Relaxed structures: P63/mcm Y5Si3(0001) on P63/mmc Mg(0001)

1 cell of Y5Si3(0001) on 7 of Mg(0001), with [11-20] along [5-4-10]; the film is strained by −1.5% and −1.5% in the plane and +1.0% along its normal. The learned potential PET-MAD placed the film on the substrate, for up to three pairs of terminations. DFT then relaxed up to 6 Å on each side of the interface, with the rest of the substrate held and the rest of the film rigid, and the same atoms of each slab alone.

The interface (35 Mg, 12 Si and 20 Y atoms), relaxed in r2SCAN+rVV10:
67
Lattice="-1.5709 8.1625 0 -6.2835 -5.4417 0 0 0 38.4" pbc="T T F"
Mg -6.283 -1.814 6.966
Mg -3.142 -1.814 6.966
Mg -4.713 0.907 6.966
Mg -1.571 0.907 6.966
Mg -6.283 3.628 6.966
Mg -3.142 3.628 6.966
Mg -1.571 6.349 6.966
Mg -6.282 -3.629 9.582
Mg -4.711 -0.908 9.582
Mg -1.57 -0.908 9.582
Mg -6.282 1.813 9.582
Mg -3.14 1.813 9.582
Mg -4.711 4.534 9.582
Mg -1.57 4.534 9.582
Mg -6.284 -1.814 12.18
Mg -3.142 -1.814 12.18
Mg -4.713 0.907 12.18
Mg -1.571 0.907 12.18
Mg -6.284 3.628 12.18
Mg -3.142 3.628 12.18
Mg -1.571 6.349 12.18
Mg -6.299 -3.639 14.726
Mg -1.594 -0.877 14.735
Mg -6.326 1.822 14.735
Mg -3.029 1.819 14.669
Mg -4.811 4.431 14.711
Mg -1.66 4.668 14.696
Mg -4.748 -0.902 15.27
Mg -4.48 1.976 17.158
Mg -1.024 3.301 17.155
Mg -3.928 5.627 17.176
Mg -4.987 -4.136 17.714
Mg -1.778 0.48 17.748
Mg -7.361 0.918 17.739
Y -4.713 -0.907 18.718
Mg -3.111 3.626 19.129
Si -7.192 -0.539 20.411
Si -3.115 1.057 20.401
Si -5.338 4.891 20.374
Y -6.666 -3.443 20.52
Y -5.887 2.05 20.519
Y -3.095 6.807 20.51
Y -4.691 -0.923 22.014
Y -3.122 3.621 22.065
Si -6.884 -2.221 23.617
Si -4.743 1.634 23.621
Si -4.041 5.991 23.626
Y -1.91 0.65 23.663
Y -7.448 0.72 23.66
Y -6.308 4.029 23.665
Y -4.695 -0.922 25.25
Y -3.124 3.612 25.251
Y -6.652 -3.469 26.817
Y -5.921 2.046 26.82
Y -3.086 6.819 26.815
Si -3.812 -3.293 26.869
Si -7.188 -0.501 26.872
Si -3.084 1.028 26.879
Y -3.121 3.613 28.353
Y -4.7 -0.925 28.58
Y -4.748 -4.055 29.877
Y -1.958 0.599 29.877
Y -7.383 0.687 29.88
Si -4.694 1.75 30.009
Si -0.732 3.182 30.025
Si -3.953 5.897 30.023
Y -3.133 3.611 31.505

The strained slab of P63/mcm Y5Si3(0001) alone (12 Si and 20 Y atoms), relaxed in r2SCAN+rVV10:
32
Lattice="-1.5709 8.1625 0 -6.2835 -5.4417 0 0 0 25.6" pbc="T T F"
Y -4.72 -0.93 6.499
Si -3.898 -3.219 7.988
Si -7.117 -0.483 7.992
Si -3.132 0.941 7.955
Y -0.473 2.04 8.178
Y -5.851 2.077 8.183
Y -3.109 6.725 8.169
Y -3.149 3.623 9.471
Y -4.704 -0.916 9.672
Y -4.754 -4.116 11.229
Y -7.467 0.72 11.233
Y -1.931 0.657 11.235
Si -4.756 1.665 11.176
Si -0.641 3.214 11.164
Si -4.039 5.98 11.175
Y -4.713 -0.915 12.801
Y -3.142 3.619 12.802
Si -3.83 -3.287 14.42
Si -7.206 -0.494 14.423
Si -3.102 1.035 14.429
Y -0.386 1.98 14.367
Y -5.94 2.053 14.371
Y -3.104 6.826 14.366
Y -3.139 3.619 15.904
Y -4.718 -0.918 16.131
Y -4.766 -4.048 17.428
Y -1.976 0.606 17.428
Y -7.401 0.693 17.43
Si -4.712 1.757 17.56
Si -0.75 3.189 17.576
Si -3.971 5.904 17.573
Y -3.151 3.618 19.056

The interface (35 Mg, 12 Si and 20 Y atoms), relaxed in r2SCAN+rVV10:
67
Lattice="-1.5709 8.1625 0 -6.2835 -5.4417 0 0 0 38.4" pbc="T T F"
Mg -6.283 -1.814 7.254
Mg -3.142 -1.814 7.254
Mg -4.713 0.907 7.254
Mg -1.571 0.907 7.254
Mg -6.283 3.628 7.254
Mg -3.142 3.628 7.254
Mg -1.571 6.349 7.254
Mg -6.282 -3.629 9.871
Mg -4.711 -0.908 9.871
Mg -1.57 -0.908 9.871
Mg -6.282 1.813 9.871
Mg -3.14 1.813 9.871
Mg -4.711 4.534 9.871
Mg -1.57 4.534 9.871
Mg -6.284 -1.814 12.468
Mg -3.142 -1.814 12.468
Mg -4.713 0.907 12.468
Mg -1.571 0.907 12.468
Mg -6.284 3.628 12.468
Mg -3.142 3.628 12.468
Mg -1.571 6.349 12.468
Mg -6.294 -3.623 14.948
Mg -1.577 -0.891 14.999
Mg -1.593 4.547 15.009
Mg -4.742 4.56 15.003
Mg -4.753 -0.856 15.109
Mg -6.268 1.836 15.073
Mg -3.161 1.781 15.103
Mg -6.382 -1.848 17.574
Mg -3.084 -1.75 17.562
Mg -1.489 0.846 17.59
Mg -6.269 3.714 17.59
Mg -3.233 3.655 17.567
Mg -1.52 6.271 17.565
Mg -4.7 0.907 18.372
Si -6.865 -0.363 20.041
Si -2.545 -0.311 20.013
Si -4.741 3.4 20.023
Y -4.738 -2.306 20.264
Y -7.476 2.525 20.285
Y -1.94 2.5 20.28
Y -3.148 5.443 21.492
Y -4.706 0.909 21.634
Si -3.785 -1.47 23.22
Si -7.239 1.299 23.208
Si -3.09 2.9 23.229
Y -6.67 -1.627 23.299
Y -1.534 0.489 23.309
Y -5.917 3.871 23.322
Y -4.713 0.914 24.85
Y -3.142 5.448 24.851
Y -4.753 -2.294 26.414
Y -1.911 2.483 26.417
Y -7.473 2.554 26.42
Si -6.905 -0.404 26.492
Si -2.476 -0.325 26.486
Si -4.76 3.467 26.484
Y -4.71 0.914 28.071
Y -3.142 5.444 28.072
Y -6.666 -1.634 29.518
Y -1.535 0.497 29.517
Y -5.944 3.882 29.511
Si -7.216 1.241 29.743
Si -3.741 -1.42 29.751
Si -3.181 2.923 29.762
Y -4.714 0.909 31.255
Y -3.139 5.461 31.255

The strained slab of P63/mcm Y5Si3(0001) alone (12 Si and 20 Y atoms), relaxed in r2SCAN+rVV10:
32
Lattice="-1.5709 8.1625 0 -6.2835 -5.4417 0 0 0 25.6" pbc="T T F"
Y -4.609 -2.17 7.214
Y -7.432 2.38 7.215
Y -2.092 2.553 7.217
Si -6.88 -0.521 7.313
Si -2.381 -0.231 7.314
Si -4.875 3.518 7.367
Y -4.714 0.905 8.607
Y -3.132 5.471 8.608
Y -6.669 -1.621 10.289
Si -3.784 -1.462 10.338
Y -1.535 0.502 10.291
Si -7.221 1.313 10.338
Si -3.115 2.908 10.313
Y -5.928 3.882 10.311
Y -4.706 0.92 11.934
Y -3.135 5.455 11.935
Y -4.746 -2.287 13.497
Y -1.904 2.489 13.501
Y -7.466 2.56 13.504
Si -6.898 -0.397 13.576
Si -2.469 -0.319 13.57
Si -4.753 3.474 13.568
Y -4.703 0.92 15.155
Y -3.135 5.45 15.156
Y -6.659 -1.628 16.602
Y -1.528 0.504 16.601
Y -5.937 3.888 16.595
Si -3.733 -1.413 16.835
Si -7.209 1.247 16.827
Si -3.174 2.929 16.846
Y -4.707 0.915 18.339
Y -3.131 5.467 18.338

The interface (35 Mg, 12 Si and 20 Y atoms), relaxed in r2SCAN+rVV10:
67
Lattice="-1.5709 8.1625 0 -6.2835 -5.4417 0 0 0 38.4" pbc="T T F"
Mg -6.283 -1.814 7.325
Mg -3.142 -1.814 7.325
Mg -4.713 0.907 7.325
Mg -1.571 0.907 7.325
Mg -6.283 3.628 7.325
Mg -3.142 3.628 7.325
Mg -1.571 6.349 7.325
Mg -6.282 -3.629 9.941
Mg -4.711 -0.908 9.941
Mg -1.57 -0.908 9.941
Mg -6.282 1.813 9.941
Mg -3.14 1.813 9.941
Mg -4.711 4.534 9.941
Mg -1.57 4.534 9.941
Mg -6.284 -1.814 12.538
Mg -3.142 -1.814 12.538
Mg -4.713 0.907 12.538
Mg -1.571 0.907 12.538
Mg -6.284 3.628 12.538
Mg -3.142 3.628 12.538
Mg -1.571 6.349 12.538
Mg -4.839 -0.806 14.948
Mg -4.731 4.408 14.948
Mg -1.445 -0.834 14.951
Mg -6.226 -3.568 15.285
Mg -3.142 1.758 15.261
Mg -1.648 4.597 15.291
Mg -6.305 1.826 15.952
Mg -3.152 -1.811 17.06
Mg -5.992 -1.512 17.741
Mg -1.48 0.524 17.757
Mg -3.529 3.748 17.754
Mg -6.53 3.737 18.843
Mg -4.498 1.095 18.863
Mg -1.516 6.117 18.854
Y -3.147 -1.796 20.03
Y -1.556 2.741 20.028
Si -5.329 -3.079 21.611
Si -3.156 0.739 21.604
Si -2.508 5.104 21.608
Y -5.905 -0.166 21.739
Y -4.741 3.142 21.728
Y -0.358 -0.216 21.762
Y -3.137 -1.807 23.233
Y -1.583 2.734 23.23
Si -5.666 -1.412 24.818
Si -1.533 0.18 24.835
Si -3.796 3.986 24.837
Y -5.098 -4.351 24.884
Y -4.369 1.164 24.881
Y -1.531 5.948 24.883
Y -3.148 -1.8 26.469
Y -1.576 2.734 26.47
Si -5.34 -3.123 28.074
Y -5.905 -0.178 28.051
Y -0.367 -0.225 28.05
Si -3.201 0.756 28.066
Y -4.745 3.168 28.05
Si -2.479 5.127 28.071
Y -3.147 -1.795 29.742
Y -1.575 2.731 29.743
Si -5.697 -1.248 31.028
Si -1.395 0.134 31.032
Si -3.918 3.882 31.022
Y -5.137 -4.151 31.135
Y -4.193 1.103 31.137
Y -1.687 5.814 31.139

The strained slab of P63/mcm Y5Si3(0001) alone (12 Si and 20 Y atoms), relaxed in r2SCAN+rVV10:
32
Lattice="-1.5709 8.1625 0 -6.2835 -5.4417 0 0 0 25.6" pbc="T T F"
Y -3.17 -1.81 7.217
Y -1.581 2.784 7.217
Si -5.346 -3.057 8.675
Si -3.156 0.757 8.661
Si -2.518 5.109 8.679
Y -5.896 -0.193 9.029
Y -4.72 3.199 9.029
Y -0.413 -0.193 9.066
Y -3.139 -1.792 10.407
Y -1.564 2.749 10.407
Si -5.665 -1.383 12.017
Si -1.517 0.19 12.028
Si -3.804 3.991 12.017
Y -5.094 -4.33 12.117
Y -4.354 1.173 12.11
Y -1.532 5.954 12.117
Y -3.147 -1.785 13.667
Y -1.576 2.75 13.667
Y -5.904 -0.163 15.249
Y -0.366 -0.209 15.248
Y -4.745 3.183 15.248
Si -5.339 -3.108 15.271
Si -3.2 0.771 15.264
Si -2.478 5.142 15.269
Y -3.147 -1.779 16.94
Y -1.575 2.747 16.941
Si -5.697 -1.233 18.225
Si -1.394 0.149 18.23
Si -3.917 3.897 18.22
Y -5.136 -4.135 18.333
Y -4.192 1.119 18.334
Y -1.686 5.83 18.336
